Relaxed surfaces of YVO4 (I41/a)

Miller indices refer to the conventional cell with roughly a = 5.0 Å, c = 11.2 Å. A slab's termination, or an adsorbate's site, needn't be the most stable one. Unless it was free, the lattice is the bulk crystal's, which may come from another functional.

A (101) slab (24 O, 6 V and 6 Y atoms), relaxed in r2SCAN:
36
Lattice="5.0279 0 0 -2.514 6.1396 0 0 0 27.9145" pbc="T T F"
O -0.289 1.786 7.523
O 3.308 4.12 7.845
Y 1.174 0.139 8.003
O 0.697 5.203 8.401
V 3.791 2.691 8.611
O 2.348 1.753 8.979
O 0.026 0.331 9.808
V 1.24 5.332 9.976
O -0.465 3.044 10.133
O 2.007 3.986 10.751
O -0.084 5.866 10.937
Y 1.264 1.814 11.096
Y -1.267 4.317 12.221
O 0.005 0.208 12.399
O 3.058 2.097 12.58
O 0.522 3.007 12.97
V 3.77 0.753 13.405
O -0.025 5.779 13.669
O 2.539 4.405 14.245
V 1.258 3.291 14.509
O 4.506 1.037 14.944
O 1.97 1.947 15.334
O -0.005 3.836 15.516
Y -1.247 5.866 15.693
Y 3.764 2.23 16.818
O 2.598 4.318 16.977
O 3.021 0.058 17.163
O 0.465 1 17.782
V 1.274 4.851 17.939
O -0.026 3.713 18.107
O 2.68 2.291 18.935
V 1.237 1.353 19.304
O 1.817 4.981 19.514
Y -1.174 3.905 19.911
O -0.794 6.064 20.07
O 0.289 2.258 20.391

A (110) slab (24 O, 6 V and 6 Y atoms), relaxed in r2SCAN:
36
Lattice="6.6343 0 0 -2.8239 6.0034 0 0 0 27.0185" pbc="T T F"
O 0.906 2.183 7.848
O 0.679 4.717 8.552
V 0.281 3.091 8.997
O 5.177 2.451 9.25
Y 4.903 0.228 9.252
O 0.495 0.053 9.555
O 3.109 0.802 10.389
O 1.251 2.856 10.473
V 1.596 0.008 10.817
Y 3.573 3.004 10.868
O -1.132 4.331 11.206
O 2.595 5.143 11.215
O 4.965 1.667 12.168
O 1.064 0.778 12.269
Y 0.281 3 12.565
V 2.124 6.001 12.63
O 2.617 3.147 12.982
O 0.615 5.32 13.046
O -1.533 3.685 13.973
O 3.098 5.858 14.036
V 3.592 3.004 14.389
Y 1.624 0.001 14.454
O 0.841 2.223 14.749
O 3.575 1.335 14.851
O 3.12 3.862 15.804
O 0.213 4.674 15.813
V 0.31 2.994 16.202
Y 2.143 6.001 16.151
O 0.654 0.145 16.545
O 5.43 2.199 16.629
O 1.41 2.949 17.464
O 3.363 0.551 17.769
Y 3.637 2.773 17.767
V -1.199 5.914 18.022
O -1.597 4.289 18.467
O 0.999 0.818 19.171

A (100) slab (40 O, 10 V and 10 Y atoms), relaxed in r2SCAN:
60
Lattice="5.0279 0 0 0 11.2026 0 0 0 27.9042" pbc="T T F"
O 2.443 0.068 7.74
O 3.35 5.354 7.714
O 2.093 8.062 7.913
O 4.833 2.965 8.051
V 2.859 6.808 8.659
V 3.866 4.064 8.828
Y 1.339 1.39 8.864
Y 3.385 9.869 8.898
O 4.217 7.618 9.308
O 2.438 3.297 9.46
O 0.423 10.691 9.933
O 4.623 4.897 10.12
O 2.132 6.188 10.105
O 2.961 0.477 10.302
O 0.029 2.275 10.721
O 2.32 8.927 10.702
V 1.133 9.922 11.348
Y 1.334 4.204 11.359
V 3.783 1.419 11.465
Y 3.798 6.99 11.487
O 4.899 8.952 12.008
O 2.531 2.372 12.172
O 3.07 5.113 12.645
O 0.564 6.088 12.623
O 4.514 0.489 12.711
O 1.924 10.713 12.69
O 2.509 7.904 13.185
O 0.053 3.31 13.254
Y 1.3 1.397 13.944
V 3.782 4.206 13.927
V 1.247 7.003 13.919
Y 3.73 9.812 13.902
O 4.977 7.899 14.592
O 2.521 3.305 14.66
O 0.515 10.72 15.135
O 3.106 0.496 15.156
O 4.465 5.121 15.223
O 1.959 6.096 15.201
O 2.498 8.837 15.674
O 0.13 2.257 15.837
Y 1.231 4.219 16.359
V 1.246 9.791 16.381
V 3.896 1.287 16.498
Y 3.695 7.005 16.487
O 2.709 2.282 17.144
O 5 8.934 17.125
O 2.068 10.732 17.544
O 2.897 5.021 17.741
O 0.406 6.312 17.725
O 4.606 0.518 17.913
O 2.592 7.912 18.386
O 0.812 3.592 18.538
Y 1.644 1.34 18.948
V 1.163 7.145 19.018
Y 3.69 9.819 18.982
V 2.17 4.401 19.187
O 0.196 8.244 19.795
O 2.936 3.147 19.933
O 1.68 5.855 20.132
O 2.586 11.142 20.105
